Relaxed point defects in Y2W3O12 (Pbcn)

Each is one defect in a periodic cell, named by the atoms that it adds and removes. Nearby atoms may have rearranged, and its site needn't be the most stable one. Unless it was free, the lattice is the bulk crystal's, which may come from another functional.

One O vacancy (O47W12Y8, charge +2), loosely relaxed in r2SCAN:
67
Lattice="0 10.0532 0 0 0 10.1561 14.0539 0 0" pbc="T T T"
O 3.647 3.069 0.077
O 10.348 6.818 0.134
Y 5.353 7.457 0.128
Y 1.489 2.499 0.297
O 10.525 1.67 0.413
O 7.481 6.811 0.43
O 13.432 1.819 0.623
O 12.088 9.328 0.916
O 8.959 4.387 0.966
W 9 6.166 1.087
W 11.969 1.017 1.234
O 13.117 6.212 1.356
O 6.011 9.251 1.382
O 7.588 1.538 1.668
O 1.105 4.18 1.719
O 4.868 6.51 2.139
O 2.409 1.379 2.179
W 6.708 0.295 2.539
W 14.013 5.255 2.552
O 9.159 6.659 2.797
O 11.867 1.339 2.993
O 5.188 0.966 3.499
O 12.883 4.225 3.487
W 3.263 0.833 3.606
O 0.859 6.342 3.635
O 7.813 9.459 3.57
W 5.055 6.082 3.857
O 5.09 4.298 4.087
O 2.586 9.351 4.121
O 6.565 6.802 4.45
Y 12.106 2.619 4.814
O 3.715 6.753 4.806
Y 8.677 7.604 4.765
O 3.062 2.004 4.897
O 10.754 8.282 5.224
Y 1.683 7.528 5.349
O 10.131 3.26 5.379
O 13.655 8.359 5.549
Y 5.207 2.698 5.61
O 12.128 0.72 5.938
O 7.282 3.391 5.901
O 8.921 5.793 6.067
W 12.106 8.997 6.146
O 13.245 3.638 6.413
W 8.872 4.048 6.373
O 5.869 0.785 6.514
O 8.013 8.888 6.468
O 1.143 5.801 6.655
O 2.238 8.639 7.228
O 4.453 3.442 7.448
W 0.038 4.73 7.55
W 6.967 9.842 7.536
O 11.934 8.605 7.871
O 9.15 3.709 8.093
O 12.91 5.729 8.414
O 7.969 0.846 8.561
O 6.024 8.736 8.554
O 0.974 3.769 8.724
W 1.986 8.952 8.966
W 4.84 3.815 9.16
O 1.858 0.652 9.259
O 4.81 5.577 9.32
O 0.491 8.158 9.495
O 6.453 3.212 9.568
Y 12.418 7.483 9.788
Y 8.584 2.541 9.942
O 3.341 8.311 9.932

One O vacancy (O47W12Y8, charge -1, atomic moments summing to 0.9 μB), loosely relaxed in r2SCAN:
67
Lattice="0 10.0532 0 0 0 10.1561 14.0539 0 0" pbc="T T T"
O 10.351 6.848 0.156
O 10.681 1.758 0.257
Y 1.641 2.543 0.344
Y 5.376 7.527 0.316
O 13.547 1.871 0.52
O 7.498 6.817 0.636
O 9.027 4.357 0.858
O 12.15 9.379 0.873
W 12.079 1.087 1.14
W 9.054 6.116 1.132
O 7.886 1.284 1.39
O 13.092 6.34 1.443
O 1.209 4.432 1.513
O 5.867 9.259 1.66
O 4.782 6.42 2.172
O 1.908 1.643 2.328
W 7.002 0.255 2.544
W 0.056 5.338 2.511
O 11.936 1.41 2.889
O 9.318 6.456 2.862
O 13.081 4.185 3.407
O 8.151 9.277 3.437
O 0.946 6.385 3.644
O 6.071 1.271 3.671
W 5.007 6.146 3.919
W 1.921 1.188 4.062
O 5.038 4.392 4.232
O 6.567 6.842 4.417
O 1.501 9.547 4.415
Y 12.594 2.459 4.751
O 3.7 6.938 4.845
Y 8.684 7.504 4.754
O 3.157 2.028 5.055
O 10.484 3.087 5.259
O 10.693 8.292 5.303
Y 5.312 2.499 5.384
Y 1.645 7.576 5.411
O 7.55 3.096 5.655
O 9.056 5.577 5.85
O 13.514 7.993 5.846
O 12.328 0.583 5.932
W 9.105 3.814 6.155
W 12.058 8.906 6.271
O 13.276 3.729 6.427
O 7.896 8.711 6.47
O 5.857 0.739 6.708
O 1.245 5.82 6.755
O 4.816 3.592 7.273
O 2.313 8.657 7.279
W 0.067 4.781 7.596
W 7.009 9.767 7.596
O 9.305 3.534 7.91
O 11.738 8.668 8.007
O 8.164 0.749 8.472
O 12.937 5.797 8.469
O 0.941 3.758 8.751
O 6.117 8.757 8.757
W 5.025 3.918 9.011
W 2.027 8.96 9.01
O 1.982 0.657 9.324
O 5.037 5.68 9.28
O 6.579 3.225 9.533
O 0.473 8.228 9.476
Y 8.679 2.488 9.814
Y 12.42 7.518 9.828
O 3.712 3.169 9.955
O 3.333 8.233 9.98

One O vacancy (O47W12Y8, charge +1, atomic moments summing to 0.8 μB), loosely relaxed in r2SCAN:
67
Lattice="0 10.0532 0 0 0 10.1561 14.0539 0 0" pbc="T T T"
O 10.316 6.856 0.158
Y 1.559 2.495 0.28
Y 5.318 7.555 0.273
O 10.568 1.759 0.376
O 13.474 1.834 0.61
O 7.451 6.867 0.556
O 12.068 9.366 0.86
O 8.943 4.426 1
W 8.987 6.202 1.144
W 11.987 1.056 1.195
O 13.091 6.226 1.348
O 7.602 1.505 1.617
O 5.787 9.301 1.62
O 1.112 4.214 1.652
O 2.445 1.377 2.087
O 4.8 6.442 2.166
W 14.01 5.25 2.515
W 6.743 0.341 2.643
O 9.2 6.662 2.855
O 11.868 1.349 2.958
O 12.899 4.191 3.441
W 3.216 0.726 3.535
O 5.225 0.995 3.578
O 0.848 6.318 3.618
O 7.853 9.455 3.652
W 5.036 6.043 3.883
O 5.126 4.268 4.076
O 2.451 9.273 4.059
O 6.544 6.793 4.453
Y 12.118 2.602 4.791
Y 8.626 7.617 4.806
O 3.163 1.901 4.902
O 3.687 6.669 4.854
O 10.729 8.288 5.218
Y 1.68 7.519 5.325
O 10.16 3.237 5.372
Y 5.212 2.568 5.5
O 13.616 8.279 5.571
O 7.321 3.321 5.848
O 12.157 0.699 5.909
O 8.904 5.759 6.053
W 12.087 8.979 6.142
O 13.208 3.655 6.394
W 8.876 4.009 6.357
O 5.908 0.767 6.624
O 8.015 8.82 6.588
O 1.123 5.794 6.665
O 2.225 8.619 7.208
O 4.598 3.592 7.315
W 14.052 4.736 7.545
W 7 9.832 7.638
O 11.885 8.614 7.871
O 9.137 3.677 8.082
O 12.871 5.747 8.406
O 8.035 0.839 8.627
O 0.905 3.757 8.717
O 6.033 8.794 8.701
W 1.958 8.951 8.94
W 4.895 3.953 9.041
O 1.847 0.656 9.203
O 4.898 5.713 9.26
O 6.468 3.298 9.531
O 0.447 8.181 9.463
Y 12.383 7.494 9.78
O 3.287 8.296 9.924
Y 8.552 2.563 9.985
O 3.628 3.207 10.034

One O vacancy (O47W12Y8), loosely relaxed in r2SCAN:
67
Lattice="0 10.0532 0 0 0 10.1561 14.0539 0 0" pbc="T T T"
O 10.735 1.797 0.185
O 10.368 6.812 0.215
Y 5.385 7.519 0.319
Y 1.617 2.534 0.405
O 13.581 1.8 0.733
O 7.504 6.819 0.673
O 8.986 4.34 0.904
O 12.073 9.375 0.92
W 12.017 1.081 1.191
W 9.049 6.097 1.175
O 7.924 1.254 1.364
O 13.226 6.326 1.391
O 5.878 9.26 1.676
O 1.161 4.227 1.771
O 4.743 6.437 2.186
W 7.054 0.236 2.533
W 14.044 5.298 2.589
O 11.693 1.419 2.907
O 9.313 6.417 2.906
O 12.819 4.317 3.424
O 8.233 9.258 3.375
O 6.216 1.27 3.71
O 0.856 6.305 3.766
W 1.936 1.051 3.908
W 5.023 6.151 3.922
O 1.93 9.323 3.948
O 0.383 1.882 4.094
O 5.112 4.402 4.223
O 6.566 6.894 4.391
O 3.378 1.885 4.524
Y 12.392 2.544 4.749
Y 8.7 7.551 4.757
O 3.708 6.861 4.893
O 10.34 3.224 5.302
O 10.742 8.266 5.306
Y 5.348 2.499 5.373
Y 1.671 7.606 5.392
O 7.469 3.214 5.773
O 13.601 8.262 5.771
O 12.137 0.691 5.99
O 8.964 5.697 5.98
W 9.017 3.94 6.255
W 12.059 8.986 6.266
O 7.891 8.779 6.443
O 13.272 3.731 6.463
O 5.821 0.755 6.732
O 1.202 5.835 6.791
O 4.688 3.533 7.294
O 2.262 8.742 7.262
W 0.061 4.768 7.64
W 6.998 9.792 7.599
O 9.287 3.63 7.988
O 11.796 8.659 7.997
O 8.156 0.784 8.456
O 12.923 5.785 8.483
O 0.926 3.752 8.836
O 6.137 8.757 8.763
W 4.977 3.878 9.019
W 2.019 8.974 9.013
O 5.04 5.638 9.28
O 1.985 0.66 9.413
O 6.538 3.178 9.491
O 0.473 8.238 9.48
Y 8.676 2.494 9.828
Y 12.412 7.527 9.845
O 3.334 8.2 9.924
O 3.688 3.167 10.031

One interstitial K atom (KO48W12Y8, charge +1), relaxed in r2SCAN:
69
Lattice="0 10.0532 0 0 0 10.1561 14.0539 0 0" pbc="T T T"
O 10.749 1.899 0.199
Y 1.703 2.585 0.263
Y 5.355 7.582 0.344
O 10.37 7.011 0.384
O 13.607 1.977 0.655
O 7.479 6.846 0.748
O 12.199 9.472 0.705
O 9.067 4.43 0.897
W 12.098 1.165 1.084
W 9.04 6.171 1.238
O 7.927 1.315 1.404
O 1.14 4.404 1.509
O 13.075 6.461 1.466
O 5.922 9.276 1.73
O 4.647 6.433 2.15
O 2.255 1.513 2.163
W 14.017 5.315 2.474
W 7.118 0.239 2.566
O 11.828 1.264 2.852
K 11.452 8.228 2.877
O 9.307 6.467 2.985
O 12.871 4.198 3.254
O 8.34 9.232 3.342
O 0.797 6.266 3.716
O 6.275 1.208 3.793
W 2 1.115 3.879
W 4.907 6.104 3.877
O 5.03 4.349 4.135
O 1.894 9.399 4.081
O 0.464 1.835 4.41
O 6.43 6.88 4.381
Y 12.387 2.529 4.691
O 3.573 6.787 4.834
O 3.337 1.773 4.852
Y 8.486 7.534 4.857
O 10.358 3.267 5.225
O 10.59 8.284 5.326
Y 5.377 2.515 5.387
Y 1.583 7.589 5.363
O 13.446 8.29 5.629
O 7.51 3.197 5.756
O 11.986 0.705 5.951
O 8.938 5.7 6.011
W 9.049 3.933 6.237
W 11.941 9.01 6.247
O 13.176 3.761 6.367
O 7.802 8.858 6.465
O 1.073 5.887 6.741
O 5.796 0.875 6.872
O 4.799 3.723 7.198
O 2.215 8.726 7.191
W 14.026 4.762 7.563
W 6.983 9.879 7.675
O 9.357 3.599 7.956
O 11.739 8.67 7.977
O 8.195 0.822 8.512
O 12.821 5.709 8.485
O 0.907 3.737 8.667
O 6.15 8.84 8.845
W 5.048 4.01 8.936
W 1.988 8.978 8.942
O 5.087 5.761 9.236
O 1.868 0.666 9.276
O 6.597 3.302 9.441
O 0.482 8.159 9.429
Y 12.428 7.498 9.724
Y 8.676 2.565 9.842
O 3.736 3.255 9.877
O 3.339 8.29 9.868

One interstitial K atom (KO48W12Y8, charge -1, atomic moments summing to 1.8 μB), relaxed in r2SCAN:
69
Lattice="0 10.0532 0 0 0 10.1561 14.0539 0 0" pbc="T T T"
O 10.359 6.807 0.138
O 10.745 1.796 0.202
Y 1.659 2.52 0.317
Y 5.367 7.546 0.342
O 13.609 1.795 0.694
O 7.485 6.813 0.682
O 8.912 4.32 0.92
O 12.105 9.366 0.917
W 9.056 6.106 1.141
W 12.055 1.075 1.182
O 7.852 1.385 1.356
O 13.181 6.316 1.376
O 1.171 4.253 1.666
O 5.861 9.283 1.67
K 6.45 3.671 2.06
O 2.303 1.41 2.156
O 4.833 6.371 2.197
W 7.034 0.276 2.52
W 0.004 5.284 2.533
O 11.771 1.405 2.91
O 9.317 6.427 2.876
O 12.89 4.246 3.388
O 8.223 9.31 3.381
O 6.141 1.39 3.628
O 0.883 6.298 3.702
W 2.011 1.088 3.89
W 5.013 6.151 3.976
O 5.1 4.364 4.237
O 1.952 9.378 4.157
O 0.46 1.813 4.38
O 6.581 6.872 4.431
Y 8.7 7.567 4.729
Y 12.403 2.52 4.758
O 3.321 1.806 4.869
O 3.685 6.864 4.942
O 10.344 3.212 5.208
O 10.738 8.261 5.277
Y 5.353 2.474 5.441
Y 1.641 7.551 5.397
O 7.484 3.213 5.677
O 13.59 8.261 5.77
O 8.996 5.7 5.914
O 12.094 0.694 5.999
W 9.036 3.937 6.187
W 12.038 8.982 6.261
O 13.177 3.759 6.447
O 7.919 8.755 6.447
O 5.855 0.746 6.759
O 1.168 5.813 6.753
O 4.72 3.606 7.247
O 2.299 8.651 7.251
W 0.01 4.772 7.613
W 7.028 9.758 7.617
O 9.29 3.628 7.934
O 11.759 8.657 7.995
O 8.198 0.741 8.48
O 12.906 5.804 8.486
O 0.895 3.74 8.768
O 6.156 8.719 8.776
W 5.006 3.931 8.978
W 2.02 8.972 8.98
O 1.978 0.682 9.242
O 5.075 5.687 9.29
O 6.575 3.227 9.493
O 0.464 8.259 9.465
Y 8.74 2.484 9.752
Y 12.402 7.535 9.826
O 3.733 3.221 10.024
O 3.323 8.248 9.959

One interstitial K atom (KO48W12Y8, atomic moments summing to 0.9 μB), relaxed in r2SCAN:
69
Lattice="0 10.0532 0 0 0 10.1561 14.0539 0 0" pbc="T T T"
O 10.626 1.773 0.222
Y 1.503 2.505 0.21
O 10.362 6.798 0.205
Y 5.366 7.528 0.379
O 13.497 1.801 0.651
O 7.504 6.859 0.722
O 12.029 9.361 0.919
O 8.928 4.355 0.951
W 11.957 1.069 1.173
W 9.047 6.117 1.196
O 13.226 6.309 1.339
O 7.807 1.288 1.393
O 1.198 4.233 1.637
O 5.864 9.227 1.767
O 2.31 1.455 2.062
K 4.714 2.885 2.08
O 4.815 6.279 2.184
W 0.035 5.277 2.5
W 7.059 0.207 2.596
O 11.709 1.41 2.901
O 9.347 6.444 2.918
O 12.905 4.249 3.337
O 8.273 9.271 3.435
O 6.164 1.264 3.735
O 0.912 6.291 3.67
W 2.024 1.116 3.812
W 5.074 6.09 3.951
O 2.024 9.41 4.115
O 0.482 1.843 4.32
O 5.158 4.318 4.251
O 6.605 6.868 4.409
O 3.39 1.885 4.687
Y 12.4 2.532 4.72
Y 8.735 7.533 4.799
O 3.733 6.813 4.876
O 10.364 3.197 5.322
O 10.775 8.249 5.306
Y 1.691 7.563 5.351
Y 5.402 2.44 5.505
O 13.643 8.285 5.738
O 7.5 3.146 5.81
O 12.141 0.697 5.96
O 8.969 5.667 5.982
W 12.093 8.993 6.246
W 9.041 3.911 6.283
O 13.151 3.83 6.363
O 7.928 8.764 6.49
O 1.165 5.847 6.707
O 5.802 0.688 6.813
O 4.708 3.615 7.239
O 2.328 8.602 7.253
W 14.026 4.828 7.543
W 7.02 9.749 7.661
O 9.267 3.634 8.032
O 11.837 8.698 7.986
O 12.869 5.858 8.42
O 8.141 0.786 8.511
O 0.814 3.761 8.695
O 6.186 8.707 8.836
W 4.931 3.987 8.965
W 2.029 8.954 8.972
O 1.947 0.669 9.181
O 5.014 5.742 9.24
O 0.481 8.241 9.471
O 6.438 3.246 9.587
Y 12.398 7.544 9.824
Y 8.611 2.526 9.856
O 3.579 3.28 9.917
O 3.336 8.283 9.986

One interstitial H atom (HO48W12Y8, charge +1), loosely relaxed in r2SCAN:
69
Lattice="0 10.0532 0 0 0 10.1561 14.0539 0 0" pbc="T T T"
O 10.771 1.801 0.201
Y 1.584 2.558 0.207
O 10.354 6.822 0.213
Y 5.371 7.536 0.32
O 7.491 6.862 0.688
O 13.641 1.734 0.795
O 8.963 4.368 0.934
O 12.078 9.343 0.885
W 12.044 1.04 1.186
W 9.032 6.129 1.186
O 13.255 6.223 1.262
O 7.848 1.302 1.434
O 5.713 9.38 1.624
O 1.202 4.15 1.728
H 3.593 1.196 1.869
O 2.681 1.405 2.115
O 4.794 6.441 2.204
W 6.886 0.303 2.546
W 0.025 5.253 2.498
O 11.714 1.337 2.91
O 9.304 6.475 2.911
O 12.872 4.267 3.356
O 7.969 9.285 3.457
O 5.936 1.347 3.646
O 0.881 6.319 3.638
W 2.082 1.155 3.914
W 5.004 6.111 3.939
O 0.5 1.88 4.09
O 4.955 4.351 4.229
O 1.966 9.493 4.244
O 6.567 6.761 4.467
Y 12.338 2.538 4.694
Y 8.665 7.564 4.775
O 3.701 6.91 4.854
O 3.209 1.873 5.043
O 10.342 3.218 5.31
O 10.711 8.332 5.261
Y 1.639 7.515 5.38
Y 5.396 2.549 5.472
O 13.579 8.215 5.67
O 7.479 3.268 5.781
O 12.217 0.695 5.937
O 9.027 5.717 6.008
W 12.071 8.99 6.201
W 9.042 3.962 6.281
O 13.225 3.736 6.354
O 7.926 8.775 6.497
O 1.184 5.798 6.713
O 5.886 0.781 6.754
O 2.237 8.653 7.228
O 4.702 3.597 7.325
W 14.044 4.775 7.537
W 7.036 9.798 7.643
O 11.833 8.664 7.935
O 9.299 3.626 8.008
O 12.858 5.802 8.365
O 8.185 0.778 8.525
O 0.848 3.755 8.725
O 6.143 8.769 8.784
W 1.993 8.944 8.969
W 4.991 3.888 9.058
O 1.923 0.646 9.286
O 4.992 5.639 9.353
O 6.568 3.213 9.503
O 0.463 8.201 9.468
Y 12.383 7.507 9.786
Y 8.694 2.505 9.879
O 3.318 8.238 9.924
O 3.715 3.097 10.034

One interstitial H atom (HO48W12Y8, atomic moments summing to 0.8 μB), loosely relaxed in r2SCAN:
69
Lattice="0 10.0532 0 0 0 10.1561 14.0539 0 0" pbc="T T T"
O 10.764 1.822 0.242
O 10.356 6.829 0.219
Y 5.362 7.565 0.288
Y 1.667 2.503 0.352
O 7.486 6.883 0.651
O 13.635 1.75 0.774
O 8.943 4.377 0.889
O 12.071 9.367 0.939
W 12.05 1.07 1.223
W 9.016 6.134 1.161
O 7.925 1.287 1.365
O 13.228 6.241 1.361
O 5.779 9.381 1.598
O 1.182 4.15 1.785
H 3.707 1.003 1.948
O 2.771 1.242 2.04
O 4.75 6.497 2.17
W 6.991 0.286 2.497
W 14.048 5.226 2.571
O 11.765 1.384 2.95
O 9.271 6.45 2.894
O 12.842 4.236 3.42
O 8.103 9.262 3.371
O 6.116 1.339 3.629
O 0.843 6.262 3.734
W 1.953 1.067 3.857
W 4.991 6.175 3.907
O 1.795 9.344 4.008
O 5.06 4.422 4.181
O 6.527 6.899 4.426
O 0.456 1.815 4.484
O 3.323 1.904 4.686
Y 12.413 2.504 4.813
Y 8.659 7.562 4.753
O 3.662 6.883 4.856
O 10.342 3.21 5.292
O 10.697 8.271 5.301
Y 5.308 2.533 5.362
Y 1.606 7.575 5.369
O 7.467 3.217 5.714
O 13.547 8.24 5.8
O 8.963 5.693 5.938
O 12.068 0.672 6.057
W 9.009 3.935 6.222
W 12.002 8.964 6.294
O 7.904 8.804 6.448
O 13.214 3.744 6.502
O 5.849 0.794 6.707
O 1.17 5.835 6.782
O 2.253 8.705 7.206
O 4.735 3.604 7.268
W 7.006 9.826 7.59
W 0.034 4.779 7.653
O 9.259 3.632 7.96
O 11.724 8.617 8.019
O 8.162 0.802 8.47
O 12.904 5.794 8.507
O 6.118 8.796 8.738
O 0.921 3.773 8.832
W 1.996 8.986 8.945
W 5.014 3.921 8.997
O 1.941 0.685 9.247
O 5.048 5.68 9.277
O 0.452 8.259 9.441
O 6.57 3.219 9.481
Y 8.706 2.516 9.824
Y 12.409 7.52 9.862
O 3.316 8.258 9.894
O 3.721 3.178 9.974

One interstitial H atom (HO96W24Y16, charge -1), relaxed in r2SCAN:
137
Lattice="0 10.0532 10.1561 0 10.0532 -10.1561 -14.0539 10.0532 0" pbc="T T T"
O -5.047 14.456 -9.273
W -2.007 11.158 -9.009
O -9.314 16.538 -7.996
O -2.277 11.454 -7.273
O -13.098 16.328 -6.414
W -9.033 16.203 -6.269
W -12.025 21.198 -6.246
O -8.988 14.445 -6.005
O -12.066 19.445 -5.938
O -7.479 16.918 -5.796
O -13.581 21.913 -5.773
Y -1.655 12.552 -5.409
Y -5.388 17.654 -5.376
O -10.328 16.922 -5.282
O -10.721 21.949 -5.295
O -3.7 13.285 -4.956
O -3.308 8.214 -4.849
Y -8.687 12.593 -4.77
Y -12.37 17.59 -4.706
O -0.448 8.226 -4.395
O -6.562 13.293 -4.445
O -1.953 10.701 -4.186
O -5.053 15.764 -4.231
W -5.003 14.004 -3.973
W -1.997 8.943 -3.899
O -6.131 8.802 -3.699
O -0.876 13.755 -3.686
O -6.246 18.828 -3.685
O -8.192 20.983 -3.458
O -8.161 10.874 -3.408
O -12.888 15.839 -3.382
O -12.899 25.879 -3.364
O -9.358 13.743 -2.957
O -9.302 23.809 -2.944
O -11.728 18.635 -2.833
W -0.005 4.76 -2.524
W -6.997 9.836 -2.545
W 0 14.772 -2.515
W -7.111 19.899 -2.543
O -4.707 13.663 -2.256
O -2.234 8.645 -2.159
O -2.242 18.665 -2.162
O -1.171 5.796 -1.665
O -5.815 10.849 -1.685
O -5.929 20.91 -1.664
O -1.162 15.792 -1.642
O -7.883 8.812 -1.385
O -13.189 13.783 -1.368
O -8.106 18.958 -1.425
O -13.165 23.785 -1.376
W -9.03 13.973 -1.217
W -9.029 24.098 -1.207
W -11.924 18.916 -1.079
O -12.116 10.706 -0.879
O -8.854 15.708 -0.884
O -7.523 13.129 -0.818
O -11.995 20.677 -0.775
O -7.474 23.387 -0.733
O -13.592 28.32 -0.664
O -13.477 18.185 -0.575
Y -5.36 22.648 -0.362
Y -1.588 7.545 -0.299
Y -5.365 12.643 -0.348
Y -1.694 17.524 -0.271
O -10.729 8.246 -0.174
O -10.359 13.291 -0.24
O -10.587 18.191 -0.181
O -10.334 23.357 -0.245
O -6.189 17.518 -0.033
O -3.664 6.874 0.222
O -3.306 11.921 0.211
O -3.304 21.955 0.176
Y -8.655 7.596 0.313
Y -12.378 12.568 0.325
O -3.615 16.78 0.32
Y -12.349 22.581 0.33
Y -8.393 17.526 0.377
O -5.312 14.591 0.628
O -0.45 1.827 0.686
O -6.538 6.881 0.684
O -0.442 11.889 0.694
O -1.951 9.423 0.869
O -1.952 19.46 0.859
W -5.259 16.353 0.995
W -4.989 6.158 1.176
W -2.001 11.178 1.165
O -0.859 6.312 1.419
O -6.104 11.409 1.385
O -0.758 16.354 1.411
O -6.107 21.505 1.39
O -8.148 9.345 1.646
H -7.083 16.085 1.559
O -12.875 14.287 1.691
O -8.029 19.327 1.717
O -12.808 24.32 1.707
O -11.757 11.433 2.175
O -9.505 16.717 2.234
O -11.751 21.48 2.201
W -6.99 10.372 2.524
W -14.03 15.325 2.559
W -6.959 20.465 2.558
W -13.968 25.363 2.569
O -4.997 16.736 2.735
O -4.736 6.477 2.91
O -2.275 11.469 2.9
O -1.145 4.241 3.417
O -5.831 9.337 3.396
O -1.1 14.286 3.418
O -5.764 19.553 3.507
O -7.941 21.482 3.644
O -7.888 11.384 3.675
O -13.147 16.332 3.726
W -9.057 16.257 3.885
W -12.032 21.166 3.93
O -8.936 14.479 4.064
O -12.076 19.41 4.214
O -7.542 17.043 4.396
O -13.589 21.881 4.402
Y -5.396 17.66 4.681
Y -1.641 12.561 4.764
O -10.735 21.902 4.9
O -10.346 16.825 4.981
O -3.325 8.251 5.315
Y -8.672 12.658 5.342
O -3.689 13.282 5.254
Y -12.381 17.553 5.435
O -0.456 8.226 5.748
O -6.55 13.327 5.726
O -5.033 15.784 5.893
O -1.94 10.714 6.006
W -4.995 14.035 6.206
W -1.993 8.951 6.269
O -0.88 13.787 6.472
O -11.776 18.684 7.282
O -4.733 13.737 7.943
W -12.052 18.999 9.012
O -8.98 15.797 9.25

One interstitial Li atom (LiO48W12Y8, charge +1), loosely relaxed in r2SCAN:
69
Lattice="0 10.0532 0 0 0 10.1561 14.0539 0 0" pbc="T T T"
O 10.72 1.805 0.218
O 10.397 6.807 0.218
Y 1.593 2.553 0.323
Y 5.422 7.497 0.261
O 7.531 6.933 0.646
O 13.586 1.786 0.726
O 8.931 4.386 0.887
O 12.081 9.366 0.901
W 12.022 1.068 1.185
W 9.046 6.139 1.161
Li 3.76 10.05 1.189
O 13.281 6.27 1.323
O 7.865 1.246 1.353
O 5.585 9.463 1.545
O 1.227 4.189 1.779
O 2.501 1.183 2.026
O 4.866 6.532 2.201
W 6.899 0.263 2.464
W 0.046 5.285 2.554
O 11.736 1.386 2.911
O 9.306 6.45 2.891
O 7.953 9.148 3.28
O 12.892 4.305 3.413
O 6.127 1.318 3.657
O 0.902 6.343 3.697
W 2.063 1.083 3.794
W 5.041 6.134 3.932
O 0.499 1.849 4.109
O 5.012 4.368 4.151
O 1.98 9.422 4.225
O 6.587 6.772 4.517
Y 12.421 2.529 4.727
O 3.322 1.844 4.779
Y 8.699 7.556 4.755
O 3.717 6.877 4.861
O 10.376 3.206 5.29
O 10.738 8.304 5.286
Y 5.383 2.551 5.392
Y 1.672 7.531 5.425
O 7.496 3.264 5.709
O 13.612 8.229 5.767
O 12.197 0.685 5.971
O 9.054 5.709 5.96
W 9.056 3.95 6.227
W 12.076 8.984 6.248
O 13.26 3.717 6.428
O 7.92 8.832 6.417
O 5.849 0.796 6.722
O 1.211 5.8 6.757
O 4.721 3.596 7.273
O 2.384 8.593 7.322
W 0.027 4.775 7.598
W 7.008 9.809 7.585
O 9.282 3.62 7.963
O 11.817 8.671 7.982
O 12.895 5.817 8.415
O 8.139 0.787 8.489
O 6.119 8.746 8.711
O 0.888 3.786 8.805
W 4.969 3.886 9.01
W 2.038 8.995 9.014
O 1.902 0.7 9.209
O 4.917 5.646 9.321
O 6.549 3.243 9.488
O 0.517 8.235 9.498
Y 8.684 2.52 9.824
Y 12.421 7.522 9.822
O 3.71 3.047 9.957
O 3.371 8.508 10.142

One interstitial Li atom (LiO48W12Y8, charge -1), loosely relaxed in r2SCAN:
69
Lattice="0 10.0532 0 0 0 10.1561 14.0539 0 0" pbc="T T T"
O 3.772 3.478 0.03
O 10.763 1.841 0.163
Y 1.752 2.453 0.313
O 10.491 6.806 0.28
O 7.628 6.986 0.514
Y 5.444 7.524 0.453
O 13.649 1.836 0.629
O 12.141 9.413 0.812
O 8.957 4.409 0.884
W 12.088 1.113 1.105
W 9.071 6.17 1.154
O 7.897 1.34 1.357
O 13.332 6.242 1.36
O 1.41 4.251 1.653
O 5.857 9.342 1.731
Li 3.959 4.435 1.864
O 4.98 6.043 2.011
O 2.351 1.405 2.211
W 0.179 5.231 2.515
W 6.998 0.379 2.564
O 11.827 1.412 2.838
O 9.238 6.535 2.882
O 13.102 4.162 3.383
O 8.161 9.458 3.495
O 6.106 1.489 3.626
O 4.292 4.179 3.685
O 1.031 6.276 3.659
W 2.073 1.042 3.946
W 4.963 5.956 3.948
O 6.484 6.938 4.216
O 2.077 9.329 4.211
O 0.49 1.707 4.418
Y 12.431 2.456 4.751
Y 8.473 7.595 4.773
O 3.321 1.768 4.961
Y 5.279 2.916 5.204
O 10.393 3.241 5.235
O 3.804 6.524 5.229
O 10.7 8.169 5.282
Y 1.847 7.439 5.403
O 13.618 8.108 5.643
O 7.502 3.279 5.679
O 12.144 0.557 5.898
O 8.998 5.721 5.935
W 9.055 3.963 6.188
W 12.084 8.842 6.17
O 13.188 3.641 6.496
O 7.731 8.822 6.488
O 5.819 0.964 6.695
O 1.146 5.727 6.729
O 4.626 3.639 7.305
O 2.345 8.539 7.319
W 0.044 4.672 7.627
W 6.87 9.921 7.607
O 9.305 3.633 7.927
O 11.885 8.518 7.919
O 8.1 0.846 8.474
O 12.967 5.691 8.55
O 0.994 3.653 8.741
O 5.946 8.967 8.804
W 5.02 4.051 8.983
W 2.112 8.898 9.043
O 5.167 5.807 9.118
O 2.17 0.614 9.301
O 6.578 3.321 9.41
O 0.518 8.281 9.525
Y 8.674 2.542 9.794
Y 12.488 7.495 9.824
O 3.332 8.091 10.048

One interstitial Li atom (LiO48W12Y8, atomic moments summing to 0.8 μB), loosely relaxed in r2SCAN:
69
Lattice="0 10.0532 0 0 0 10.1561 14.0539 0 0" pbc="T T T"
O 3.783 3.454 0.077
O 10.751 1.819 0.175
O 10.462 6.8 0.235
Y 1.699 2.488 0.304
Y 5.431 7.515 0.37
O 7.591 6.912 0.599
O 13.628 1.857 0.68
O 8.975 4.372 0.877
O 12.146 9.412 0.865
W 12.071 1.114 1.142
W 9.088 6.131 1.153
O 7.852 1.3 1.34
O 13.362 6.224 1.319
O 1.465 4.264 1.718
O 5.861 9.255 1.731
Li 3.972 4.342 1.965
O 4.825 6.113 2.014
O 2.337 1.437 2.191
W 6.998 0.306 2.548
W 0.181 5.24 2.515
O 11.776 1.42 2.868
O 9.321 6.475 2.882
O 13.084 4.172 3.352
O 8.191 9.398 3.45
O 6.098 1.371 3.653
O 0.965 6.307 3.687
O 4.63 4.219 3.828
W 2.021 1.048 3.909
W 5.006 6.068 3.891
O 2.013 9.337 4.137
O 6.595 6.849 4.215
O 0.445 1.716 4.384
Y 12.398 2.502 4.749
Y 8.624 7.587 4.742
O 3.279 1.761 4.937
O 3.764 6.746 5.005
O 10.328 3.233 5.235
Y 5.29 2.649 5.32
O 10.729 8.231 5.298
Y 1.746 7.513 5.414
O 7.42 3.36 5.671
O 13.622 8.224 5.7
O 12.116 0.643 5.957
O 9.027 5.734 5.96
W 9.011 3.975 6.189
W 12.078 8.932 6.224
O 13.184 3.706 6.468
O 7.803 8.757 6.47
O 5.854 0.861 6.681
O 1.177 5.761 6.723
O 4.605 3.554 7.326
O 2.331 8.62 7.287
W 0.041 4.726 7.609
W 6.944 9.842 7.594
O 9.247 3.614 7.918
O 11.863 8.594 7.963
O 8.144 0.798 8.448
O 12.964 5.766 8.502
O 0.96 3.704 8.75
O 6.034 8.875 8.783
W 5.012 3.989 9.003
W 2.098 8.951 9.018
O 5.178 5.746 9.115
O 2.156 0.664 9.291
O 6.563 3.252 9.424
O 0.514 8.32 9.51
Y 8.685 2.508 9.802
Y 12.482 7.522 9.839
O 3.346 8.139 9.986
